Relaxed point defects in Ir (Fm-3m)

Each is one defect in a periodic cell, named by the atoms that it adds and removes. Nearby atoms may have rearranged, and its site needn't be the most stable one. Unless it was free, the lattice is the bulk crystal's, which may come from another functional.

One Ir vacancy (Ir47), relaxed in r2SCAN:
47
Lattice="-3.8443 7.6886 3.8443 7.6886 -3.8443 3.8443 1.9222 7.6886 -5.7665" pbc="T T T"
Ir 1.922 5.79 -3.867
Ir 1.923 3.846 -1.928
Ir 5.791 3.848 -1.924
Ir 7.721 5.731 -1.922
Ir 3.848 5.765 -1.927
Ir 1.916 7.692 -1.938
Ir 5.766 7.686 -1.922
Ir 0 9.616 -1.931
Ir 1.903 1.909 -0.009
Ir 5.764 1.924 0.001
Ir -0.005 3.818 0.006
Ir 3.847 3.839 0
Ir 7.711 3.842 -0.023
Ir 1.923 5.759 -0.006
Ir 5.761 5.759 0.006
Ir -0.007 7.69 -0.003
Ir 3.841 7.693 -0.004
Ir -1.923 9.618 0.005
Ir 1.931 9.61 -0.006
Ir 5.765 9.642 0.032
Ir 0.002 11.537 0.003
Ir 3.844 -1.922 1.922
Ir 1.892 0.001 1.893
Ir 5.765 -0.004 1.919
Ir 0.001 1.891 1.89
Ir 3.836 1.923 1.928
Ir 7.689 1.914 1.917
Ir -1.922 3.844 1.922
Ir 1.925 3.84 1.926
Ir 5.774 3.843 1.925
Ir 0.006 5.774 1.916
Ir 3.843 5.774 1.929
Ir -1.945 7.691 1.945
Ir 1.919 7.694 1.922
Ir 5.771 7.715 1.917
Ir 0.002 9.609 1.921
Ir 3.863 9.624 1.931
Ir 1.922 1.922 3.844
Ir 0 3.847 3.845
Ir -1.955 5.802 3.844
Ir 1.919 5.768 3.849
Ir -0.024 7.685 3.846
Ir 5.767 1.917 3.854
Ir 3.851 3.841 3.86
Ir 3.844 7.687 3.85
Ir 1.952 3.843 5.796
Ir 3.845 5.743 5.789
